Relaxed structures from a DFT study of C at the coincidence interface of Ru(0001) with Ti-terminated TiN(111)

They can include metastable forms and reference structures, such as a clean host or a free molecule. Learned potentials proposed many of the starting structures, and made any amorphous part.

A periodic cell (CN39Ru96Ti52), relaxed in r2SCAN with the first 42 atoms held:
188
Lattice="10.8172 0 0 -5.4086 9.368 0 5.4086 -3.1227 22.3658" pbc="T T T"
N 11.245 -1.65 18.346
N 12.058 1.209 18.323
N 4.123 1.935 18.346
N 9.988 3.342 18.346
N 8.332 -2.351 18.398
N 14.12 -0.964 18.357
N 6.186 -0.238 18.398
N 9.146 0.509 18.357
N 7.038 2.648 18.37
N 2.091 4.081 18.357
N 4.997 4.837 18.37
N 7.913 5.509 18.37
N 0.021 6.216 18.398
Ti 4.906 -1.505 19.528
Ti 7.875 -0.608 19.528
Ti 10.822 0.037 19.503
Ti 2.873 0.724 19.503
Ti 5.772 1.468 19.542
Ti 11.661 2.865 19.503
Ti 6.649 4.332 19.535
Ti 9.567 5.004 19.542
Ti 1.758 5.74 19.528
Ti 4.608 6.523 19.542
Ti 12.869 -2.195 19.551
Ti 8.705 2.208 19.551
Ti 3.782 3.613 19.551
Ru 5.323 3.512 21.736
Ru 8.022 3.593 21.736
Ru 6.603 5.89 21.736
Ru 10.685 -1.152 21.754
Ru 13.416 -1.059 21.762
Ru 3.972 1.2 21.754
Ru 6.758 1.179 21.762
Ru 9.415 1.167 21.762
Ru 12.058 1.209 21.77
Ru 2.526 3.518 21.762
Ru 10.7 3.578 21.754
Ru 3.865 5.813 21.762
Ru 9.325 6.002 21.762
Ru 8.022 -1.197 21.864
Ru 5.342 -1.083 21.864
Ru 1.175 5.907 21.864
Ru 5.261 0.413 1.534
Ru 7.96 0.443 1.531
Ru 3.937 2.769 1.545
Ru 6.624 2.771 1.516
Ru 9.343 2.786 1.546
Ru -0.099 5.113 1.528
Ru 2.597 5.138 1.527
Ru 5.282 5.131 1.517
Ru 7.995 5.11 1.519
Ru -1.475 7.432 1.527
Ru 1.225 7.459 1.506
Ru 3.919 7.489 1.528
Ru 6.621 7.458 1.547
Ru 2.572 0.405 1.581
Ru 10.666 0.451 1.581
Ru 1.25 2.788 1.58
Ru 3.918 -0.362 3.649
Ru 6.615 -0.349 3.627
Ru 5.271 1.991 3.64
Ru 7.968 2.005 3.639
Ru -1.485 4.35 3.641
Ru 3.92 4.345 3.639
Ru 6.619 4.344 3.633
Ru 1.224 4.359 3.647
Ru -2.848 6.673 3.636
Ru -0.133 6.678 3.642
Ru 2.561 6.688 3.642
Ru 5.257 6.683 3.639
Ru 1.198 -0.349 3.667
Ru 9.303 -0.337 3.651
Ru -0.146 2.01 3.666
Ru 2.576 1.996 3.663
Ru 2.542 0.432 5.786
Ru 5.247 0.443 5.8
Ru 10.642 0.445 5.795
Ru 7.952 0.458 5.803
Ru 1.202 2.795 5.783
Ru 3.917 2.786 5.8
Ru 6.611 2.796 5.782
Ru 9.299 2.805 5.807
Ru -0.158 5.138 5.814
Ru 2.559 5.131 5.813
Ru 5.256 5.125 5.81
Ru 7.947 5.129 5.807
Ru -1.518 7.454 5.78
Ru 1.195 7.465 5.803
Ru 3.896 7.469 5.795
Ru 6.59 7.453 5.804
Ru 3.853 -0.362 7.891
Ru 6.594 -0.332 7.878
Ru 9.275 -0.326 7.926
Ru 11.965 -0.346 7.88
Ru 2.552 1.992 7.864
Ru 5.265 2.017 7.906
Ru 7.957 2.036 7.935
Ru 10.651 2.033 7.874
Ru 3.898 4.329 7.917
Ru 1.198 4.357 7.898
Ru 6.595 4.354 7.942
Ru 9.294 4.377 7.925
Ru -0.179 6.703 7.94
Ru 2.539 6.684 7.939
Ru 5.223 6.676 7.924
Ru 7.915 6.695 7.918
Ru 1.228 2.787 9.938
Ru 2.46 0.411 9.97
Ru 5.091 0.473 9.968
Ru 10.593 0.52 9.989
Ru 3.893 2.702 10.05
Ru 7.982 0.513 10.06
Ru 6.612 2.819 10.077
Ru 9.366 2.863 10.066
Ru 2.537 5.109 10.071
Ru 5.218 5.093 10.087
Ru -0.105 5.163 10.064
Ru 7.916 5.177 10.089
Ru 1.173 7.404 10.053
Ru -1.579 7.468 10.061
Ru 3.851 7.509 10.073
Ru 6.482 7.499 10.074
C 6.451 -0.285 11.097
Ti 5.057 -1.418 12.332
Ti 10.871 -0.108 12.312
Ti 3.015 0.783 12.306
Ti 5.903 1.442 12.312
Ti 8.735 2.127 12.304
Ti 0.758 2.912 12.302
Ti 3.777 3.656 12.301
Ti 6.678 4.321 12.3
Ti 9.534 5.052 12.288
Ti 1.662 5.782 12.336
Ti 4.619 6.45 12.288
Ti 7.547 7.194 12.289
Ti 7.942 -0.781 12.418
N 12.55 -0.476 13.445
N 10.411 1.639 13.443
N 2.491 2.437 13.428
N 9.622 -1.225 13.516
N 4.62 0.25 13.488
N 7.509 0.937 13.529
N 5.417 3.139 13.472
N 8.323 3.817 13.467
N 0.408 4.572 13.473
N 3.333 5.309 13.493
N 6.283 6.005 13.466
N -1.624 6.719 13.493
N 1.266 7.44 13.535
Ti 12.086 1.205 14.638
Ti 11.264 -1.685 14.683
Ti 3.345 -0.965 14.67
Ti 6.248 -0.244 14.727
Ti 9.186 0.484 14.69
Ti 4.166 1.939 14.676
Ti 7.069 2.646 14.69
Ti 9.992 3.356 14.672
Ti 2.088 4.085 14.666
Ti 5.005 4.819 14.681
Ti 7.932 5.516 14.679
Ti 0.017 6.232 14.691
Ti 2.945 6.961 14.709
N 12.921 -2.165 15.917
N 4.997 -1.445 15.942
N 7.912 -0.719 15.949
N 10.835 0.001 15.907
N 2.92 0.727 15.9
N 5.819 1.45 15.929
N 8.736 2.159 15.915
N 11.653 2.884 15.9
N 3.748 3.617 15.912
N 6.662 4.327 15.921
N 9.577 5.036 15.924
N 1.672 5.768 15.938
N 4.598 6.493 15.932
Ti 6.655 -1.917 17.206
Ti 9.568 -1.189 17.174
Ti 12.49 -0.471 17.154
Ti 4.567 0.245 17.171
Ti 7.478 0.969 17.172
Ti 10.399 1.679 17.155
Ti 2.488 2.416 17.153
Ti 5.393 3.132 17.158
Ti 8.323 3.831 17.158
Ti 0.419 4.565 17.17
Ti 3.334 5.296 17.164
Ti 6.256 6.019 17.158
Ti 9.159 6.721 17.165

A periodic cell (CN39Ru96Ti52), relaxed in r2SCAN with the first 42 atoms held:
188
Lattice="10.8172 0 0 -5.4086 9.368 0 5.4086 -3.1227 22.3658" pbc="T T T"
N 11.245 -1.65 18.346
N 12.058 1.209 18.323
N 4.123 1.935 18.346
N 9.988 3.342 18.346
N 8.332 -2.351 18.398
N 14.12 -0.964 18.357
N 6.186 -0.238 18.398
N 9.146 0.509 18.357
N 7.038 2.648 18.37
N 2.091 4.081 18.357
N 4.997 4.837 18.37
N 7.913 5.509 18.37
N 0.021 6.216 18.398
Ti 4.906 -1.505 19.528
Ti 7.875 -0.608 19.528
Ti 10.822 0.037 19.503
Ti 2.873 0.724 19.503
Ti 5.772 1.468 19.542
Ti 11.661 2.865 19.503
Ti 6.649 4.332 19.535
Ti 9.567 5.004 19.542
Ti 1.758 5.74 19.528
Ti 4.608 6.523 19.542
Ti 12.869 -2.195 19.551
Ti 8.705 2.208 19.551
Ti 3.782 3.613 19.551
Ru 5.323 3.512 21.736
Ru 8.022 3.593 21.736
Ru 6.603 5.89 21.736
Ru 10.685 -1.152 21.754
Ru 13.416 -1.059 21.762
Ru 3.972 1.2 21.754
Ru 6.758 1.179 21.762
Ru 9.415 1.167 21.762
Ru 12.058 1.209 21.77
Ru 2.526 3.518 21.762
Ru 10.7 3.578 21.754
Ru 3.865 5.813 21.762
Ru 9.325 6.002 21.762
Ru 8.022 -1.197 21.864
Ru 5.342 -1.083 21.864
Ru 1.175 5.907 21.864
Ru 5.266 0.39 1.531
Ru 7.962 0.42 1.526
Ru 3.941 2.745 1.545
Ru 6.626 2.748 1.517
Ru 9.345 2.764 1.545
Ru -0.095 5.091 1.527
Ru 2.6 5.114 1.527
Ru 5.286 5.108 1.517
Ru 7.997 5.089 1.518
Ru -1.471 7.41 1.533
Ru 1.228 7.439 1.499
Ru 6.624 7.436 1.545
Ru 3.922 7.466 1.529
Ru 2.575 0.385 1.585
Ru 10.669 0.427 1.58
Ru 1.255 2.764 1.581
Ru 3.93 -0.404 3.635
Ru 6.62 -0.388 3.643
Ru 9.305 -0.378 3.647
Ru 5.282 1.949 3.643
Ru 7.969 1.96 3.638
Ru -1.482 4.31 3.636
Ru 1.23 4.314 3.649
Ru 3.928 4.304 3.639
Ru 6.626 4.297 3.635
Ru -2.84 6.631 3.639
Ru -0.127 6.636 3.643
Ru 2.568 6.649 3.635
Ru 5.258 6.641 3.636
Ru 1.202 -0.39 3.665
Ru -0.139 1.97 3.665
Ru 2.579 1.955 3.666
Ru 2.552 0.368 5.778
Ru 5.265 0.378 5.808
Ru 7.949 0.389 5.814
Ru 10.653 0.381 5.785
Ru 1.216 2.727 5.785
Ru 3.932 2.721 5.788
Ru 6.612 2.725 5.816
Ru 9.305 2.741 5.798
Ru -0.146 5.066 5.808
Ru 2.57 5.065 5.809
Ru 5.261 5.058 5.807
Ru 7.955 5.063 5.806
Ru -1.506 7.39 5.798
Ru 1.211 7.411 5.788
Ru 3.9 7.401 5.808
Ru 6.594 7.392 5.771
Ru 3.891 -0.428 7.865
Ru 9.282 -0.41 7.905
Ru 11.969 -0.436 7.879
Ru 2.575 1.917 7.864
Ru 5.268 1.915 7.944
Ru 7.968 1.952 7.922
Ru 10.658 1.952 7.863
Ru 3.909 4.249 7.921
Ru 1.212 4.26 7.896
Ru 6.599 4.265 7.946
Ru 9.304 4.295 7.911
Ru -0.134 6.606 7.908
Ru 2.545 6.598 7.928
Ru 5.228 6.596 7.915
Ru 7.908 6.611 7.909
Ru 6.594 -0.408 7.956
Ru 2.411 0.361 9.931
Ru 10.594 0.419 9.95
Ru 1.236 2.659 9.954
Ru 9.385 2.777 10.047
Ru -1.524 7.197 9.974
Ru 5.232 0.295 10.103
Ru 7.941 0.384 10.069
Ru 3.906 2.636 10.063
Ru 6.631 2.7 10.098
Ru 2.536 4.993 10.074
Ru 5.226 5.007 10.084
Ru -0.076 5.053 10.052
Ru 7.909 5.066 10.082
Ru 1.195 7.378 10.06
Ru 3.82 7.42 10.073
Ru 6.468 7.393 10.055
C 3.642 -0.629 11.072
Ti 7.907 -0.731 12.332
Ti 10.866 -0.048 12.308
Ti 5.878 1.527 12.303
Ti 8.702 2.16 12.294
Ti 0.768 2.973 12.309
Ti 3.765 3.685 12.3
Ti 6.672 4.376 12.3
Ti 9.537 5.084 12.286
Ti 1.665 5.824 12.324
Ti 4.629 6.485 12.284
Ti 7.585 7.287 12.277
Ti 5.039 -1.383 12.396
Ti 3.025 0.84 12.391
N 10.399 1.685 13.428
N 6.687 -1.89 13.535
N 9.593 -1.187 13.469
N 12.542 -0.426 13.465
N 4.62 0.298 13.544
N 7.488 0.965 13.497
N 2.481 2.498 13.47
N 5.411 3.178 13.472
N 8.321 3.853 13.461
N 0.406 4.618 13.483
N 3.336 5.349 13.486
N 6.292 6.052 13.457
N -1.626 6.762 13.496
Ti 11.257 -1.656 14.674
Ti 3.34 -0.929 14.717
Ti 6.258 -0.211 14.71
Ti 9.164 0.508 14.665
Ti 12.066 1.246 14.653
Ti 4.17 1.985 14.707
Ti 7.071 2.667 14.681
Ti 9.983 3.387 14.668
Ti 2.087 4.126 14.674
Ti 5.008 4.85 14.68
Ti 7.929 5.549 14.674
Ti 0.023 6.264 14.688
Ti 2.934 7.006 14.688
N 12.911 -2.146 15.918
N 5.001 -1.426 15.949
N 7.911 -0.698 15.941
N 10.826 0.021 15.899
N 2.913 0.753 15.914
N 5.823 1.47 15.932
N 8.734 2.177 15.912
N 11.647 2.908 15.903
N 3.746 3.646 15.92
N 6.664 4.349 15.918
N 9.575 5.056 15.923
N 1.672 5.795 15.943
N 4.595 6.516 15.924
Ti 6.653 -1.909 17.203
Ti 9.568 -1.18 17.169
Ti 12.487 -0.463 17.158
Ti 4.57 0.254 17.179
Ti 7.479 0.98 17.167
Ti 10.394 1.686 17.154
Ti 2.486 2.424 17.158
Ti 5.394 3.148 17.163
Ti 8.32 3.84 17.156
Ti 0.416 4.573 17.17
Ti 3.337 5.308 17.163
Ti 6.257 6.032 17.155
Ti 9.156 6.726 17.168

A periodic cell (CN39Ru96Ti52), relaxed in r2SCAN with the first 42 atoms held:
188
Lattice="10.8172 0 0 -5.4086 9.368 0 5.4086 -3.1227 22.3658" pbc="T T T"
N 11.245 -1.65 18.346
N 12.058 1.209 18.323
N 4.123 1.935 18.346
N 9.988 3.342 18.346
N 8.332 -2.351 18.398
N 14.12 -0.964 18.357
N 6.186 -0.238 18.398
N 9.146 0.509 18.357
N 7.038 2.648 18.37
N 2.091 4.081 18.357
N 4.997 4.837 18.37
N 7.913 5.509 18.37
N 0.021 6.216 18.398
Ti 4.906 -1.505 19.528
Ti 7.875 -0.608 19.528
Ti 10.822 0.037 19.503
Ti 2.873 0.724 19.503
Ti 5.772 1.468 19.542
Ti 11.661 2.865 19.503
Ti 6.649 4.332 19.535
Ti 9.567 5.004 19.542
Ti 1.758 5.74 19.528
Ti 4.608 6.523 19.542
Ti 12.869 -2.195 19.551
Ti 8.705 2.208 19.551
Ti 3.782 3.613 19.551
Ru 5.323 3.512 21.736
Ru 8.022 3.593 21.736
Ru 6.603 5.89 21.736
Ru 10.685 -1.152 21.754
Ru 13.416 -1.059 21.762
Ru 3.972 1.2 21.754
Ru 6.758 1.179 21.762
Ru 9.415 1.167 21.762
Ru 12.058 1.209 21.77
Ru 2.526 3.518 21.762
Ru 10.7 3.578 21.754
Ru 3.865 5.813 21.762
Ru 9.325 6.002 21.762
Ru 8.022 -1.197 21.864
Ru 5.342 -1.083 21.864
Ru 1.175 5.907 21.864
Ru 5.277 0.407 1.527
Ru 7.973 0.437 1.525
Ru 3.951 2.763 1.543
Ru 6.637 2.767 1.517
Ru 9.356 2.782 1.544
Ru -0.085 5.108 1.526
Ru 2.611 5.133 1.524
Ru 5.297 5.125 1.517
Ru 8.008 5.105 1.518
Ru -1.459 7.427 1.525
Ru 1.239 7.455 1.498
Ru 3.934 7.482 1.527
Ru 6.637 7.453 1.544
Ru 2.587 0.401 1.581
Ru 10.683 0.446 1.582
Ru 1.265 2.782 1.582
Ru 3.951 -0.374 3.643
Ru 6.641 -0.359 3.637
Ru 9.328 -0.349 3.643
Ru 5.302 1.982 3.638
Ru 7.991 1.995 3.638
Ru -1.464 4.342 3.639
Ru 3.95 4.336 3.639
Ru 6.646 4.332 3.638
Ru 1.252 4.35 3.643
Ru -2.819 6.666 3.639
Ru -0.105 6.672 3.637
Ru 2.587 6.683 3.636
Ru 5.284 6.672 3.639
Ru 1.227 -0.361 3.663
Ru -0.118 2.004 3.662
Ru 2.604 1.985 3.662
Ru 2.592 0.417 5.779
Ru 5.305 0.432 5.795
Ru 7.989 0.442 5.801
Ru 10.688 0.434 5.779
Ru 1.246 2.782 5.777
Ru 3.966 2.771 5.795
Ru 6.651 2.775 5.81
Ru 9.337 2.796 5.795
Ru -0.123 5.123 5.796
Ru 2.603 5.115 5.799
Ru 5.292 5.108 5.811
Ru 7.992 5.118 5.81
Ru -1.474 7.442 5.799
Ru 3.937 7.445 5.796
Ru 6.63 7.434 5.795
Ru 1.236 7.456 5.813
Ru 3.96 -0.372 7.856
Ru 9.322 -0.358 7.86
Ru 12.028 -0.38 7.855
Ru 6.653 -0.343 7.933
Ru 2.623 1.986 7.854
Ru 5.312 1.981 7.923
Ru 8.019 2.012 7.926
Ru 10.686 2.026 7.856
Ru 3.946 4.303 7.925
Ru 6.645 4.333 7.948
Ru 1.245 4.36 7.857
Ru 9.346 4.357 7.923
Ru -0.128 6.68 7.931
Ru 2.59 6.663 7.932
Ru 5.273 6.662 7.924
Ru 7.966 6.686 7.927
Ru 2.582 0.367 9.92
Ru 10.643 0.47 9.928
Ru 1.29 2.799 9.923
Ru 5.273 0.347 10.055
Ru 8.024 0.444 10.058
Ru 3.984 2.679 10.076
Ru 6.688 2.776 10.088
Ru 9.404 2.86 10.078
Ru -0.037 5.142 10.056
Ru 2.582 5.08 10.058
Ru 5.271 5.071 10.087
Ru 7.968 5.153 10.087
Ru -1.499 7.477 10.06
Ru 1.234 7.456 10.056
Ru 3.872 7.511 10.057
Ru 6.538 7.463 10.08
C 1.24 1.209 11.134
Ti 5.012 -1.428 12.327
Ti 7.893 -0.741 12.327
Ti 5.829 1.486 12.28
Ti 8.681 2.146 12.299
Ti 3.747 3.666 12.298
Ti 6.652 4.331 12.298
Ti 9.526 5.041 12.281
Ti 1.639 5.791 12.327
Ti 4.601 6.466 12.281
Ti 7.526 7.181 12.299
Ti 10.863 -0.065 12.364
Ti 2.943 0.806 12.36
Ti 0.741 2.881 12.363
N 9.559 -1.217 13.493
N 12.522 -0.477 13.485
N 4.592 0.255 13.493
N 7.46 0.943 13.488
N 10.369 1.65 13.486
N 2.471 2.45 13.485
N 5.39 3.151 13.467
N 8.302 3.828 13.468
N 0.392 4.586 13.494
N 3.313 5.324 13.488
N 6.259 6.011 13.467
N -1.638 6.724 13.488
N 1.242 7.454 13.507
Ti 11.231 -1.688 14.688
Ti 3.335 -0.96 14.68
Ti 6.227 -0.237 14.683
Ti 9.134 0.48 14.681
Ti 12.059 1.208 14.718
Ti 4.163 1.94 14.687
Ti 7.048 2.641 14.679
Ti 9.964 3.373 14.687
Ti 2.073 4.105 14.681
Ti 4.986 4.83 14.679
Ti 7.914 5.521 14.678
Ti 0.001 6.247 14.683
Ti 2.907 6.982 14.684
N 12.903 -2.162 15.916
N 4.989 -1.438 15.939
N 7.893 -0.714 15.939
N 10.809 0.001 15.915
N 2.912 0.729 15.915
N 5.811 1.451 15.928
N 8.717 2.163 15.916
N 11.638 2.895 15.915
N 3.738 3.624 15.916
N 6.65 4.331 15.92
N 9.563 5.045 15.928
N 1.66 5.777 15.939
N 4.576 6.497 15.929
Ti 6.65 -1.914 17.2
Ti 9.565 -1.187 17.168
Ti 12.485 -0.474 17.162
Ti 4.561 0.247 17.168
Ti 7.468 0.971 17.166
Ti 10.388 1.68 17.162
Ti 2.485 2.42 17.162
Ti 5.386 3.141 17.162
Ti 8.312 3.832 17.161
Ti 0.413 4.565 17.169
Ti 3.332 5.303 17.166
Ti 6.251 6.021 17.161
Ti 9.151 6.718 17.166

A periodic cell (CN39Ru96Ti52), relaxed in r2SCAN with the first 42 atoms held:
188
Lattice="10.8172 0 0 -5.4086 9.368 0 5.4086 -3.1227 22.3658" pbc="T T T"
N 11.245 -1.65 18.346
N 12.058 1.209 18.323
N 4.123 1.935 18.346
N 9.988 3.342 18.346
N 8.332 -2.351 18.398
N 14.12 -0.964 18.357
N 6.186 -0.238 18.398
N 9.146 0.509 18.357
N 7.038 2.648 18.37
N 2.091 4.081 18.357
N 4.997 4.837 18.37
N 7.913 5.509 18.37
N 0.021 6.216 18.398
Ti 4.906 -1.505 19.528
Ti 7.875 -0.608 19.528
Ti 10.822 0.037 19.503
Ti 2.873 0.724 19.503
Ti 5.772 1.468 19.542
Ti 11.661 2.865 19.503
Ti 6.649 4.332 19.535
Ti 9.567 5.004 19.542
Ti 1.758 5.74 19.528
Ti 4.608 6.523 19.542
Ti 12.869 -2.195 19.551
Ti 8.705 2.208 19.551
Ti 3.782 3.613 19.551
Ru 5.323 3.512 21.736
Ru 8.022 3.593 21.736
Ru 6.603 5.89 21.736
Ru 10.685 -1.152 21.754
Ru 13.416 -1.059 21.762
Ru 3.972 1.2 21.754
Ru 6.758 1.179 21.762
Ru 9.415 1.167 21.762
Ru 12.058 1.209 21.77
Ru 2.526 3.518 21.762
Ru 10.7 3.578 21.754
Ru 3.865 5.813 21.762
Ru 9.325 6.002 21.762
Ru 8.022 -1.197 21.864
Ru 5.342 -1.083 21.864
Ru 1.175 5.907 21.864
Ru 5.296 0.406 1.526
Ru 7.993 0.436 1.527
Ru 3.968 2.76 1.542
Ru 6.655 2.765 1.514
Ru 9.372 2.781 1.545
Ru -0.067 5.105 1.524
Ru 2.629 5.13 1.522
Ru 5.314 5.123 1.516
Ru 8.026 5.104 1.516
Ru -1.44 7.425 1.525
Ru 1.257 7.453 1.498
Ru 3.951 7.482 1.527
Ru 6.655 7.452 1.547
Ru 2.607 0.4 1.581
Ru 10.699 0.445 1.585
Ru 1.282 2.781 1.58
Ru 3.988 -0.374 3.638
Ru 6.679 -0.36 3.636
Ru 9.36 -0.348 3.649
Ru 5.335 1.978 3.633
Ru 8.026 1.991 3.639
Ru -1.43 4.338 3.638
Ru 1.284 4.35 3.642
Ru 3.982 4.333 3.635
Ru 6.679 4.328 3.632
Ru -2.786 6.658 3.636
Ru -0.069 6.667 3.636
Ru 2.619 6.677 3.635
Ru 5.315 6.667 3.636
Ru 1.262 -0.363 3.654
Ru -0.089 2.002 3.663
Ru 2.64 1.987 3.661
Ru 2.651 0.417 5.766
Ru 5.362 0.426 5.8
Ru 8.051 0.438 5.819
Ru 10.738 0.436 5.775
Ru 1.289 2.78 5.761
Ru 4.017 2.766 5.796
Ru 6.701 2.772 5.809
Ru 9.395 2.785 5.81
Ru -0.065 5.113 5.809
Ru 2.648 5.111 5.807
Ru 5.345 5.1 5.808
Ru 8.038 5.105 5.809
Ru -1.421 7.431 5.772
Ru 6.683 7.43 5.78
Ru 1.288 7.452 5.809
Ru 3.98 7.456 5.785
Ru 12.098 -0.368 7.827
Ru 2.67 1.997 7.84
Ru 4.039 -0.39 7.85
Ru 6.73 -0.349 7.934
Ru 9.426 -0.345 7.92
Ru 5.38 1.973 7.922
Ru 8.08 2.006 7.934
Ru 10.776 2.014 7.887
Ru 1.308 4.334 7.9
Ru 4.013 4.302 7.918
Ru 6.701 4.324 7.949
Ru 9.404 4.347 7.93
Ru -0.06 6.672 7.92
Ru 2.651 6.662 7.922
Ru 5.319 6.653 7.895
Ru 8.038 6.666 7.908
Ru 2.754 0.442 9.833
Ru 10.766 0.5 9.972
Ru 1.393 2.794 9.973
Ru -1.401 7.423 10.046
Ru 1.314 7.436 10.046
Ru 6.661 7.373 9.974
Ru 5.367 0.341 10.065
Ru 8.129 0.448 10.089
Ru 4.04 2.656 10.07
Ru 6.751 2.764 10.082
Ru 9.508 2.83 10.071
Ru 0.015 5.14 10.06
Ru 2.664 5.102 10.059
Ru 5.331 5.083 10.085
Ru 8.029 5.143 10.098
Ru 3.928 7.481 10.057
C 12.273 -0.344 11.038
Ti 4.988 -1.413 12.33
Ti 7.849 -0.734 12.324
Ti 2.853 0.753 12.338
Ti 5.802 1.488 12.279
Ti 8.663 2.157 12.293
Ti 0.69 2.921 12.313
Ti 3.689 3.647 12.286
Ti 6.62 4.344 12.291
Ti 9.498 5.064 12.282
Ti 1.612 5.791 12.325
Ti 4.559 6.448 12.297
Ti 7.498 7.267 12.346
Ti 10.771 -0.065 12.434
N 9.51 -1.228 13.513
N 4.538 0.273 13.472
N 7.429 0.954 13.484
N 10.335 1.664 13.473
N 2.432 2.44 13.453
N 5.359 3.157 13.457
N 8.278 3.839 13.463
N 0.368 4.583 13.48
N 3.285 5.316 13.487
N 6.238 6.024 13.468
N -1.666 6.732 13.492
N 1.213 7.453 13.506
N 12.461 -0.472 13.621
Ti 11.201 -1.683 14.707
Ti 3.307 -0.952 14.691
Ti 6.199 -0.231 14.683
Ti 9.098 0.488 14.691
Ti 12.035 1.221 14.683
Ti 4.127 1.946 14.671
Ti 7.025 2.648 14.675
Ti 9.947 3.367 14.677
Ti 2.049 4.097 14.666
Ti 4.963 4.825 14.677
Ti 7.892 5.528 14.676
Ti -0.023 6.248 14.679
Ti 2.875 6.979 14.686
N 12.888 -2.163 15.929
N 4.973 -1.437 15.939
N 7.87 -0.713 15.942
N 10.787 0.009 15.926
N 2.895 0.738 15.918
N 5.791 1.456 15.922
N 8.7 2.168 15.917
N 11.623 2.898 15.912
N 3.721 3.624 15.913
N 6.635 4.333 15.918
N 9.549 5.046 15.927
N 1.641 5.774 15.94
N 4.558 6.495 15.934
Ti 6.64 -1.912 17.201
Ti 9.551 -1.187 17.179
Ti 12.477 -0.471 17.165
Ti 4.558 0.25 17.173
Ti 7.459 0.973 17.165
Ti 10.38 1.681 17.164
Ti 2.478 2.423 17.16
Ti 5.379 3.14 17.159
Ti 8.306 3.833 17.156
Ti 0.406 4.567 17.17
Ti 3.324 5.302 17.164
Ti 6.244 6.017 17.166
Ti 9.147 6.718 17.173
